Relaxed structures from a DFT study of SiH3Cl adsorbed on Si-terminated tetragonal WSi2(112)

They can include metastable forms and reference structures, such as a clean host or a free molecule. Learned potentials proposed many of the starting structures, and made any amorphous part.

A slab (ClH3Si61W24), relaxed in rev-vdW-DF2 with the first 48 atoms held:
89
Lattice="12.8777 0 0 -3.2607 9.6582 0 0 0 25" pbc="T T F"
Si 3.079 3.092 6
Si 9.518 3.092 6
Si -0.154 6.311 6
Si 6.285 6.311 6
Si 3.051 9.531 6
Si 9.49 9.531 6
Si 5.51 2.3 6.67
Si 11.949 2.3 6.67
Si 2.276 5.519 6.67
Si 8.715 5.519 6.67
Si -0.957 8.739 6.67
Si 5.482 8.739 6.67
W 1.479 1.485 7.322
W 7.918 1.485 7.322
W 4.685 4.705 7.322
W 11.124 4.705 7.322
W 1.451 7.924 7.322
W 7.89 7.924 7.322
Si 3.887 0.671 7.973
Si 10.326 0.671 7.973
Si 0.654 3.89 7.973
Si 7.093 3.89 7.973
Si 3.86 7.109 7.973
Si 10.299 7.109 7.973
Si 3.085 3.098 8.643
Si 9.524 3.098 8.643
Si -0.148 6.317 8.643
Si 6.29 6.317 8.643
Si 3.057 9.537 8.643
Si 9.496 9.537 8.643
W 5.493 2.283 9.294
W 11.932 2.283 9.294
W 2.26 5.503 9.294
W 8.699 5.503 9.294
W -0.973 8.722 9.294
W 5.465 8.722 9.294
Si 1.462 1.468 9.946
Si 7.901 1.468 9.946
Si 4.668 4.688 9.946
Si 11.107 4.688 9.946
Si 1.435 7.907 9.946
Si 7.874 7.907 9.946
Si 3.893 0.676 10.616
Si 10.332 0.676 10.616
Si 0.66 3.896 10.616
Si 7.099 3.896 10.616
Si 3.866 7.115 10.616
Si 10.304 7.115 10.616
W 3.077 3.09 11.269
W 9.516 3.09 11.27
W -0.156 6.31 11.271
W 6.284 6.309 11.269
W 3.049 9.528 11.266
W 9.489 9.529 11.27
Si 5.505 2.3 11.876
Si 11.944 2.299 11.882
Si 2.272 5.518 11.884
Si 8.71 5.518 11.882
Si -0.962 8.738 11.882
Si 5.478 8.738 11.881
Si 1.464 1.457 12.763
Si 7.903 1.455 12.768
Si 4.668 4.676 12.764
Si 11.109 4.676 12.764
Si 1.438 7.896 12.765
Si 7.875 7.894 12.764
W 3.918 0.706 13.177
W 10.356 0.704 13.178
W 0.683 3.923 13.177
W 7.123 3.922 13.177
W 3.892 7.142 13.174
W 10.328 7.142 13.177
Si 3.084 3.056 13.886
Si 9.526 3.054 13.887
Si -0.144 6.275 13.888
Si 6.293 6.271 13.885
Si 3.062 9.494 13.873
Si 9.498 9.494 13.885
Si -0.743 2.225 14.389
Si 5.695 2.224 14.377
Si 2.467 5.443 14.396
Si 8.906 5.441 14.389
Si -0.774 8.667 14.388
Si 5.674 8.658 14.389
H 1.72 8.296 16.451
H 3.807 7.361 17.342
Cl 6.864 0.598 17.48
Si 2.732 8.369 17.54
H 2.089 8.21 18.872

A slab (ClH3Si61W24), relaxed in rev-vdW-DF2 with the first 48 atoms held:
89
Lattice="12.8777 0 0 -3.2607 9.6582 0 0 0 25" pbc="T T F"
Si 3.079 3.092 6
Si 9.518 3.092 6
Si -0.154 6.311 6
Si 6.285 6.311 6
Si 3.051 9.531 6
Si 9.49 9.531 6
Si 5.51 2.3 6.67
Si 11.949 2.3 6.67
Si 2.276 5.519 6.67
Si 8.715 5.519 6.67
Si -0.957 8.739 6.67
Si 5.482 8.739 6.67
W 1.479 1.485 7.322
W 7.918 1.485 7.322
W 4.685 4.705 7.322
W 11.124 4.705 7.322
W 1.451 7.924 7.322
W 7.89 7.924 7.322
Si 3.887 0.671 7.973
Si 10.326 0.671 7.973
Si 0.654 3.89 7.973
Si 7.093 3.89 7.973
Si 3.86 7.109 7.973
Si 10.299 7.109 7.973
Si 3.085 3.098 8.643
Si 9.524 3.098 8.643
Si -0.148 6.317 8.643
Si 6.29 6.317 8.643
Si 3.057 9.537 8.643
Si 9.496 9.537 8.643
W 5.493 2.283 9.294
W 11.932 2.283 9.294
W 2.26 5.503 9.294
W 8.699 5.503 9.294
W -0.973 8.722 9.294
W 5.465 8.722 9.294
Si 1.462 1.468 9.946
Si 7.901 1.468 9.946
Si 4.668 4.688 9.946
Si 11.107 4.688 9.946
Si 1.435 7.907 9.946
Si 7.874 7.907 9.946
Si 3.893 0.676 10.616
Si 10.332 0.676 10.616
Si 0.66 3.896 10.616
Si 7.099 3.896 10.616
Si 3.866 7.115 10.616
Si 10.304 7.115 10.616
W 3.078 3.089 11.276
W 9.516 3.089 11.271
W -0.157 6.31 11.273
W 6.282 6.308 11.272
W 3.049 9.528 11.271
W 9.488 9.528 11.271
Si 5.506 2.296 11.884
Si 11.941 2.299 11.88
Si 2.267 5.524 11.862
Si 8.71 5.518 11.882
Si -0.962 8.737 11.883
Si 5.478 8.739 11.881
Si 4.679 4.672 12.748
Si 1.464 1.454 12.757
Si 7.906 1.456 12.761
Si 11.109 4.674 12.763
Si 1.436 7.895 12.765
Si 7.876 7.892 12.764
W 3.918 0.703 13.178
W 10.356 0.704 13.178
W 0.683 3.923 13.175
W 7.122 3.923 13.18
W 3.891 7.143 13.175
W 10.329 7.143 13.179
Si 3.085 3.038 13.895
Si 9.527 3.051 13.887
Si -0.146 6.266 13.893
Si 6.291 6.269 13.889
Si 3.061 9.489 13.885
Si 9.499 9.488 13.887
Si 2.506 5.409 14.337
Si -0.72 2.212 14.383
Si 5.715 2.209 14.393
Si 8.917 5.434 14.388
Si -0.754 8.65 14.391
Si 5.689 8.649 14.388
H 1.725 8.322 16.433
H 3.938 7.607 17.232
Cl 1.834 5.609 17.485
Si 2.475 7.594 17.492
H 2.163 8.138 18.84

A slab (ClH3Si61W24), relaxed in rev-vdW-DF2 with the first 48 atoms held:
89
Lattice="12.8777 0 0 -3.2607 9.6582 0 0 0 25" pbc="T T F"
Si 3.079 3.092 6
Si 9.518 3.092 6
Si -0.154 6.311 6
Si 6.285 6.311 6
Si 3.051 9.531 6
Si 9.49 9.531 6
Si 5.51 2.3 6.67
Si 11.949 2.3 6.67
Si 2.276 5.519 6.67
Si 8.715 5.519 6.67
Si -0.957 8.739 6.67
Si 5.482 8.739 6.67
W 1.479 1.485 7.322
W 7.918 1.485 7.322
W 4.685 4.705 7.322
W 11.124 4.705 7.322
W 1.451 7.924 7.322
W 7.89 7.924 7.322
Si 3.887 0.671 7.973
Si 10.326 0.671 7.973
Si 0.654 3.89 7.973
Si 7.093 3.89 7.973
Si 3.86 7.109 7.973
Si 10.299 7.109 7.973
Si 3.085 3.098 8.643
Si 9.524 3.098 8.643
Si -0.148 6.317 8.643
Si 6.29 6.317 8.643
Si 3.057 9.537 8.643
Si 9.496 9.537 8.643
W 5.493 2.283 9.294
W 11.932 2.283 9.294
W 2.26 5.503 9.294
W 8.699 5.503 9.294
W -0.973 8.722 9.294
W 5.465 8.722 9.294
Si 1.462 1.468 9.946
Si 7.901 1.468 9.946
Si 4.668 4.688 9.946
Si 11.107 4.688 9.946
Si 1.435 7.907 9.946
Si 7.874 7.907 9.946
Si 3.893 0.676 10.616
Si 10.332 0.676 10.616
Si 0.66 3.896 10.616
Si 7.099 3.896 10.616
Si 3.866 7.115 10.616
Si 10.304 7.115 10.616
W 3.076 3.089 11.266
W 9.516 3.09 11.27
W -0.157 6.31 11.269
W 6.283 6.31 11.27
W 3.051 9.528 11.269
W 9.489 9.529 11.271
Si 5.505 2.299 11.881
Si 11.943 2.299 11.882
Si 2.272 5.519 11.876
Si 8.71 5.519 11.882
Si -0.961 8.738 11.884
Si 5.477 8.738 11.882
Si 1.465 1.457 12.766
Si 7.903 1.455 12.764
Si 4.67 4.674 12.768
Si 11.108 4.676 12.763
Si 1.435 7.895 12.764
Si 7.876 7.895 12.764
W 3.92 0.703 13.174
W 10.356 0.703 13.177
W 0.684 3.925 13.177
W 7.122 3.923 13.178
W 3.89 7.142 13.177
W 10.328 7.142 13.177
Si 3.09 3.055 13.874
Si 9.525 3.055 13.885
Si -0.149 6.275 13.886
Si 6.293 6.273 13.887
Si 3.06 9.491 13.885
Si 9.5 9.494 13.888
Si -0.746 2.228 14.388
Si 5.702 2.219 14.389
Si 2.462 5.443 14.377
Si 8.901 5.445 14.389
Si -0.766 8.662 14.396
Si 5.673 8.66 14.389
H 1.744 1.845 16.45
H 3.839 0.92 17.333
Si 2.758 1.919 17.538
Cl 3.616 3.813 17.486
H 2.117 1.749 18.869

A slab (ClH3Si61W24), relaxed in rev-vdW-DF2 with the first 48 atoms held:
89
Lattice="12.8777 0 0 -3.2607 9.6582 0 0 0 25" pbc="T T F"
Si 3.079 3.092 6
Si 9.518 3.092 6
Si -0.154 6.311 6
Si 6.285 6.311 6
Si 3.051 9.531 6
Si 9.49 9.531 6
Si 5.51 2.3 6.67
Si 11.949 2.3 6.67
Si 2.276 5.519 6.67
Si 8.715 5.519 6.67
Si -0.957 8.739 6.67
Si 5.482 8.739 6.67
W 1.479 1.485 7.322
W 7.918 1.485 7.322
W 4.685 4.705 7.322
W 11.124 4.705 7.322
W 1.451 7.924 7.322
W 7.89 7.924 7.322
Si 3.887 0.671 7.973
Si 10.326 0.671 7.973
Si 0.654 3.89 7.973
Si 7.093 3.89 7.973
Si 3.86 7.109 7.973
Si 10.299 7.109 7.973
Si 3.085 3.098 8.643
Si 9.524 3.098 8.643
Si -0.148 6.317 8.643
Si 6.29 6.317 8.643
Si 3.057 9.537 8.643
Si 9.496 9.537 8.643
W 5.493 2.283 9.294
W 11.932 2.283 9.294
W 2.26 5.503 9.294
W 8.699 5.503 9.294
W -0.973 8.722 9.294
W 5.465 8.722 9.294
Si 1.462 1.468 9.946
Si 7.901 1.468 9.946
Si 4.668 4.688 9.946
Si 11.107 4.688 9.946
Si 1.435 7.907 9.946
Si 7.874 7.907 9.946
Si 3.893 0.676 10.616
Si 10.332 0.676 10.616
Si 0.66 3.896 10.616
Si 7.099 3.896 10.616
Si 3.866 7.115 10.616
Si 10.304 7.115 10.616
W 3.077 3.089 11.271
W 9.516 3.09 11.271
W -0.156 6.309 11.271
W 6.284 6.308 11.276
W 3.048 9.529 11.273
W 9.488 9.527 11.272
Si 5.504 2.298 11.883
Si 11.945 2.3 11.881
Si 2.269 5.518 11.88
Si 8.712 5.516 11.884
Si -0.962 8.738 11.882
Si 5.473 8.743 11.863
Si 7.884 7.891 12.749
Si 1.464 1.454 12.764
Si 7.902 1.456 12.765
Si 4.67 4.673 12.758
Si 11.111 4.676 12.76
Si 1.437 7.894 12.762
W 3.917 0.704 13.178
W 10.357 0.704 13.175
W 0.684 3.923 13.178
W 7.124 3.923 13.178
W 3.889 7.143 13.175
W 10.328 7.143 13.18
Si 3.088 3.05 13.887
Si 9.528 3.05 13.884
Si -0.145 6.27 13.887
Si 6.291 6.258 13.895
Si 3.06 9.486 13.893
Si 9.497 9.488 13.889
Si 5.71 8.63 14.339
Si -0.723 2.211 14.388
Si 5.713 2.211 14.391
Si 2.485 5.431 14.383
Si 8.92 5.429 14.393
Si -0.755 8.654 14.388
H 8.203 1.912 16.433
H 10.396 1.145 17.238
Si 8.932 1.169 17.496
Cl 4.982 8.859 17.492
H 8.631 1.726 18.841

A slab (ClH3Si61W24), relaxed in rev-vdW-DF2 with the first 48 atoms held:
89
Lattice="12.8777 0 0 -3.2607 9.6582 0 0 0 25" pbc="T T F"
Si 3.079 3.092 6
Si 9.518 3.092 6
Si -0.154 6.311 6
Si 6.285 6.311 6
Si 3.051 9.531 6
Si 9.49 9.531 6
Si 5.51 2.3 6.67
Si 11.949 2.3 6.67
Si 2.276 5.519 6.67
Si 8.715 5.519 6.67
Si -0.957 8.739 6.67
Si 5.482 8.739 6.67
W 1.479 1.485 7.322
W 7.918 1.485 7.322
W 4.685 4.705 7.322
W 11.124 4.705 7.322
W 1.451 7.924 7.322
W 7.89 7.924 7.322
Si 3.887 0.671 7.973
Si 10.326 0.671 7.973
Si 0.654 3.89 7.973
Si 7.093 3.89 7.973
Si 3.86 7.109 7.973
Si 10.299 7.109 7.973
Si 3.085 3.098 8.643
Si 9.524 3.098 8.643
Si -0.148 6.317 8.643
Si 6.29 6.317 8.643
Si 3.057 9.537 8.643
Si 9.496 9.537 8.643
W 5.493 2.283 9.294
W 11.932 2.283 9.294
W 2.26 5.503 9.294
W 8.699 5.503 9.294
W -0.973 8.722 9.294
W 5.465 8.722 9.294
Si 1.462 1.468 9.946
Si 7.901 1.468 9.946
Si 4.668 4.688 9.946
Si 11.107 4.688 9.946
Si 1.435 7.907 9.946
Si 7.874 7.907 9.946
Si 3.893 0.676 10.616
Si 10.332 0.676 10.616
Si 0.66 3.896 10.616
Si 7.099 3.896 10.616
Si 3.866 7.115 10.616
Si 10.304 7.115 10.616
W 3.077 3.089 11.271
W 9.517 3.089 11.276
W -0.157 6.308 11.272
W 6.282 6.31 11.273
W 3.049 9.528 11.271
W 9.488 9.528 11.271
Si 5.502 2.299 11.88
Si 11.945 2.296 11.884
Si 2.271 5.518 11.882
Si 8.706 5.524 11.862
Si -0.961 8.739 11.881
Si 5.477 8.737 11.883
Si 11.118 4.672 12.748
Si 1.467 1.456 12.761
Si 7.903 1.454 12.757
Si 4.67 4.674 12.762
Si 1.437 7.892 12.764
Si 7.875 7.895 12.765
W 3.917 0.704 13.178
W 10.357 0.703 13.178
W 0.684 3.923 13.18
W 7.122 3.923 13.175
W 3.89 7.143 13.178
W 10.33 7.143 13.175
Si 9.524 3.038 13.895
Si 3.088 3.051 13.887
Si -0.148 6.269 13.889
Si 6.293 6.266 13.893
Si 3.06 9.488 13.887
Si 9.501 9.489 13.885
Si 8.945 5.409 14.337
Si -0.724 2.209 14.393
Si 5.72 2.211 14.383
Si 2.478 5.434 14.388
Si -0.75 8.649 14.388
Si 5.686 8.65 14.391
H 8.161 8.31 16.434
H -2.499 7.607 17.232
Cl 8.285 5.598 17.485
Si 8.915 7.586 17.493
H 8.601 8.128 18.841
